Relaxed structures from a DFT study of Mo on Ir's site at the coherent twin boundary on (111) in Ir (Fm-3m)

They can include metastable forms and reference structures, such as a clean host or a free molecule. Learned potentials proposed many of the starting structures, and made any amorphous part.

A guest at one site (Ir191Mo), relaxed in r2SCAN:
192
Lattice="8.1569 -4.7094 0 0 9.4187 0 0 0 35.5277" pbc="T T T"
Ir 4.078 -2.355 -0.003
Ir 6.807 -2.371 -0.003
Mo 0 0 -0.003
Ir 2.7 0 -0.003
Ir 5.438 0 -0.003
Ir 1.35 2.338 -0.003
Ir 4.078 2.355 -0.003
Ir 6.807 2.371 -0.003
Ir 0 4.709 -0.003
Ir 2.719 4.709 -0.003
Ir 5.457 4.709 -0.003
Ir 1.35 7.08 -0.003
Ir 5.436 -3.138 2.217
Ir 1.352 -0.781 2.205
Ir 4.078 -0.787 2.216
Ir 6.799 -0.785 2.216
Ir 0 1.561 2.205
Ir 2.721 1.571 2.217
Ir 5.437 1.571 2.216
Ir 1.357 3.925 2.216
Ir 4.079 3.923 2.216
Ir 6.805 3.929 2.205
Ir 0 6.277 2.217
Ir 2.72 6.281 2.216
Ir 6.799 -3.926 4.438
Ir 5.441 -1.571 4.439
Ir 1.357 0.784 4.438
Ir 4.076 0.783 4.439
Ir 6.797 0.788 4.439
Ir 2.716 3.138 4.439
Ir 1.36 5.498 4.439
Ir 4.081 5.492 4.439
Ir 0 7.851 4.438
Ir 2.73 -1.576 4.461
Ir 5.427 3.133 4.461
Ir 0 3.152 4.461
Ir 0 0 6.646
Ir 4.08 -2.356 6.652
Ir 6.797 -2.355 6.652
Ir 2.718 0 6.652
Ir 5.438 0 6.65
Ir 1.359 2.354 6.652
Ir 4.076 2.354 6.652
Ir 6.798 2.355 6.652
Ir 0 4.712 6.652
Ir 2.719 4.709 6.65
Ir 5.438 4.71 6.652
Ir 1.359 7.064 6.652
Ir 5.437 -3.139 8.878
Ir 1.359 -0.785 8.879
Ir 4.078 -0.786 8.881
Ir 6.798 -0.785 8.881
Ir 0 1.569 8.879
Ir 2.72 1.57 8.878
Ir 5.438 1.571 8.881
Ir 1.359 3.924 8.881
Ir 4.079 3.924 8.881
Ir 6.798 3.925 8.879
Ir 0 6.278 8.878
Ir 2.719 6.28 8.881
Ir 4.078 -2.354 11.11
Ir 6.797 -2.355 11.109
Ir 0 0 11.109
Ir 2.719 0 11.109
Ir 5.438 0 11.108
Ir 1.359 2.355 11.109
Ir 4.079 2.355 11.11
Ir 6.797 2.355 11.109
Ir 0 4.709 11.11
Ir 2.719 4.709 11.108
Ir 5.438 4.709 11.109
Ir 1.36 7.064 11.109
Ir 6.797 -3.924 13.317
Ir 2.719 -1.57 13.319
Ir 5.438 -1.57 13.317
Ir 1.36 0.785 13.317
Ir 4.079 0.785 13.317
Ir 6.797 0.785 13.317
Ir 0 3.14 13.319
Ir 2.719 3.14 13.317
Ir 5.438 3.139 13.319
Ir 1.36 5.494 13.317
Ir 4.078 5.494 13.317
Ir 0 7.849 13.317
Ir 5.438 -3.14 15.541
Ir 1.359 -0.785 15.54
Ir 4.078 -0.785 15.54
Ir 6.797 -0.785 15.54
Ir 0 1.57 15.54
Ir 2.719 1.57 15.541
Ir 5.438 1.57 15.54
Ir 1.359 3.925 15.54
Ir 4.078 3.924 15.54
Ir 6.798 3.925 15.54
Ir 0 6.279 15.541
Ir 2.719 6.279 15.54
Ir 4.078 -2.355 17.76
Ir 6.797 -2.354 17.76
Ir 0 0 17.76
Ir 2.719 0 17.76
Ir 5.438 0 17.76
Ir 1.36 2.355 17.76
Ir 4.078 2.355 17.76
Ir 6.797 2.354 17.76
Ir 0 4.709 17.76
Ir 2.719 4.709 17.76
Ir 5.438 4.709 17.76
Ir 1.36 7.064 17.76
Ir 6.798 -3.925 19.98
Ir 2.719 -1.57 19.98
Ir 5.438 -1.57 19.98
Ir 1.359 0.785 19.98
Ir 4.078 0.785 19.98
Ir 6.797 0.785 19.98
Ir 0 3.139 19.98
Ir 2.719 3.14 19.98
Ir 5.438 3.14 19.98
Ir 1.359 5.494 19.98
Ir 4.078 5.494 19.98
Ir 0 7.849 19.98
Ir 5.438 -3.139 22.202
Ir 1.36 -0.785 22.204
Ir 4.079 -0.785 22.204
Ir 6.797 -0.785 22.204
Ir 0 1.57 22.204
Ir 2.719 1.57 22.202
Ir 5.438 1.57 22.204
Ir 1.36 3.925 22.204
Ir 4.078 3.924 22.204
Ir 6.797 3.924 22.204
Ir 0 6.279 22.202
Ir 2.719 6.279 22.204
Ir 4.079 -2.355 24.411
Ir 6.797 -2.355 24.412
Ir 0 0 24.412
Ir 2.719 0 24.412
Ir 5.438 0 24.412
Ir 1.36 2.355 24.412
Ir 4.078 2.354 24.411
Ir 6.797 2.355 24.412
Ir 0 4.71 24.411
Ir 2.719 4.709 24.412
Ir 5.438 4.71 24.412
Ir 1.359 7.064 24.412
Ir 6.798 -3.925 26.642
Ir 2.72 -1.57 26.643
Ir 5.438 -1.571 26.639
Ir 1.359 0.785 26.642
Ir 4.078 0.786 26.639
Ir 6.798 0.785 26.639
Ir 0 3.141 26.643
Ir 2.719 3.139 26.639
Ir 5.437 3.139 26.643
Ir 1.359 5.494 26.639
Ir 4.079 5.495 26.639
Ir 0 7.849 26.642
Ir 4.076 -2.354 28.869
Ir 6.798 -2.355 28.869
Ir 0 0 28.875
Ir 2.718 0 28.869
Ir 5.438 0 28.87
Ir 1.359 2.354 28.869
Ir 4.08 2.356 28.869
Ir 6.797 2.355 28.869
Ir 0 4.707 28.869
Ir 2.719 4.709 28.87
Ir 5.438 4.709 28.869
Ir 1.359 7.065 28.869
Ir 5.427 -3.133 31.06
Ir 1.357 -0.784 31.083
Ir 4.076 -0.783 31.081
Ir 6.797 -0.788 31.081
Ir 0 1.567 31.083
Ir 2.73 1.576 31.06
Ir 5.441 1.571 31.081
Ir 1.36 3.921 31.081
Ir 4.081 3.926 31.081
Ir 6.799 3.926 31.083
Ir 0 6.267 31.06
Ir 2.716 6.281 31.081
Ir 6.805 -3.929 33.315
Ir 2.721 -1.571 33.304
Ir 5.437 -1.571 33.305
Ir 1.352 0.781 33.315
Ir 4.078 0.787 33.305
Ir 6.799 0.785 33.305
Ir 0 3.142 33.304
Ir 2.72 3.138 33.305
Ir 5.436 3.138 33.304
Ir 1.357 5.494 33.305
Ir 4.079 5.496 33.305
Ir 0 7.857 33.315
